Relaxed surfaces of Zr2Tb4N5 (C2/m)

Miller indices refer to the conventional cell with roughly a = 5.9 Å, b = 10.2 Å, c = 5.9 Å, beta = 109.5°. A slab's termination, or an adsorbate's site, needn't be the most stable one. Unless it was free, the lattice is the bulk crystal's, which may come from another functional.

A (10-1) slab (25 N, 20 Tb and 10 Zr atoms), relaxed in r2SCAN:
55
Lattice="6.7019 0 0 0 10.1705 0 0 0 25.5673" pbc="T T F"
Zr 3.328 0 7.865
N 1.692 1.53 7.926
N 5.01 1.578 7.921
Tb 3.377 3.281 7.897
Tb 6.673 3.274 7.88
Tb 3.377 6.89 7.897
Tb 6.673 6.896 7.88
N 1.692 8.64 7.926
N 5.01 8.593 7.921
N 5.038 5.085 8.038
Zr 0.014 0 8.168
Zr 5.02 5.085 10.146
N 0 0 10.347
N 3.352 3.521 10.269
N 6.699 3.481 10.269
N 3.352 6.65 10.269
N 6.699 6.689 10.269
Tb 1.667 1.769 10.351
Tb 5.035 1.763 10.37
Tb 1.667 8.401 10.351
Tb 5.035 8.408 10.37
Zr 1.685 5.085 10.486
Zr 6.7 0 12.574
N 1.674 1.608 12.784
N 5.025 1.562 12.784
Tb 0.013 3.329 12.784
Tb 3.335 3.329 12.783
N 1.674 5.085 12.784
Tb 0.013 6.842 12.784
Tb 3.335 6.842 12.783
N 1.674 8.563 12.784
N 5.025 8.608 12.784
Zr 3.35 0 12.993
Zr 1.663 5.085 15.082
N 3.348 0 15.221
Tb 1.681 1.769 15.217
Tb 5.014 1.763 15.197
Tb 1.681 8.401 15.217
Tb 5.014 8.408 15.197
N 3.351 3.481 15.298
N 6.697 3.521 15.299
N 6.697 6.65 15.299
N 3.351 6.689 15.298
Zr 5.03 5.085 15.421
Zr 3.334 0 17.399
N 5.012 5.085 17.529
N 1.655 1.53 17.641
N 5.04 1.578 17.647
N 1.655 8.64 17.641
N 5.04 8.593 17.647
Zr 0.02 0 17.702
Tb 3.376 3.274 17.688
Tb 6.673 3.281 17.67
Tb 3.376 6.896 17.688
Tb 6.673 6.89 17.67

A (131) slab (25 N, 20 Tb and 10 Zr atoms), relaxed in r2SCAN:
55
Lattice="7.5603 0 0 3.1879 9.2801 0 0 0 25.1103" pbc="T T F"
Tb 3.148 1.507 7.737
Tb 4.754 6.161 7.672
N 5.447 0.716 7.824
Tb 6.142 3.091 7.812
N 7.132 5.343 7.76
N 3.854 3.9 7.895
N 2.498 6.922 7.857
Tb 7.733 7.713 7.871
N 5.372 8.501 7.909
Zr 1.752 4.832 7.989
Zr 3.212 9.035 8.004
N 3.108 1.53 10.089
N 6.066 3.112 10.148
N 1.711 4.623 10.089
N 3.321 9.213 10.078
Tb 5.368 0.757 10.165
Tb 0.798 2.314 10.246
Zr 3.875 3.668 10.181
Tb 6.945 5.395 10.158
N 7.674 7.739 10.21
Zr 5.575 8.654 10.196
Tb 9.925 6.974 10.288
N 3.96 3.832 12.42
Zr 6.189 3.249 12.544
Tb 1.654 4.624 12.493
N 5.527 8.474 12.477
Tb 3.275 9.242 12.536
Tb 3.016 1.565 12.574
N 8.324 2.332 12.633
N 6.926 5.403 12.555
Tb 4.637 6.182 12.617
Zr 7.662 7.557 12.566
N 9.892 6.975 12.691
Tb 3.927 3.833 14.822
Tb 5.295 0.77 14.945
Zr 8.276 2.152 14.915
N 6.177 3.068 14.9
Zr 9.976 7.139 14.929
Tb 5.493 8.492 14.864
N 2.97 1.594 15.032
Tb 6.907 5.412 14.952
N 4.58 6.184 15.022
N 7.785 7.694 14.962
N 10.743 9.277 15.021
Zr 3.08 1.771 17.107
Zr 4.539 5.975 17.121
N 0.919 2.306 17.202
Tb 6.119 3.093 17.239
N 2.437 6.907 17.216
N 5.216 0.81 17.287
N 3.793 3.885 17.253
Tb 7.709 7.716 17.299
Tb 7.516 0.019 17.373
Tb 9.097 4.645 17.439
N 6.719 5.463 17.35

A (021) slab (15 N, 12 Tb and 6 Zr atoms), relaxed in r2SCAN:
33
Lattice="5.9396 0 0 0.8078 7.517 0 0 0 25.8941" pbc="T T F"
Tb 6.589 6.681 7.716
N 5.774 4.577 8.289
Zr 4.918 2.626 8.543
N 4.114 0.317 8.568
Tb 3.803 5.644 8.828
N 3.039 3.433 9.254
Tb 2.098 1.24 9.473
N 1.793 6.519 9.765
Zr 1.137 4.388 10.046
N 5.928 2.378 10.352
Tb 4.984 0.153 10.763
Tb 3.88 3.251 11.494
N 2.946 1.075 11.76
Zr 2.682 6.583 12.058
N 1.882 4.42 12.213
Tb 0.921 2.205 12.566
N 0 0 12.947
Tb 5.826 5.312 13.328
N 4.866 3.097 13.681
Zr 4.065 0.934 13.836
N 3.802 6.442 14.134
Tb 2.867 4.266 14.4
Tb 1.764 7.364 15.131
N 0.819 5.139 15.542
Zr 5.61 3.129 15.848
N 4.955 0.998 16.129
Tb 4.65 6.277 16.421
N 3.709 4.085 16.64
Tb 2.945 1.873 17.066
N 2.633 7.2 17.326
Zr 1.829 4.891 17.351
N 0.973 2.94 17.606
Tb 0.159 0.836 18.178
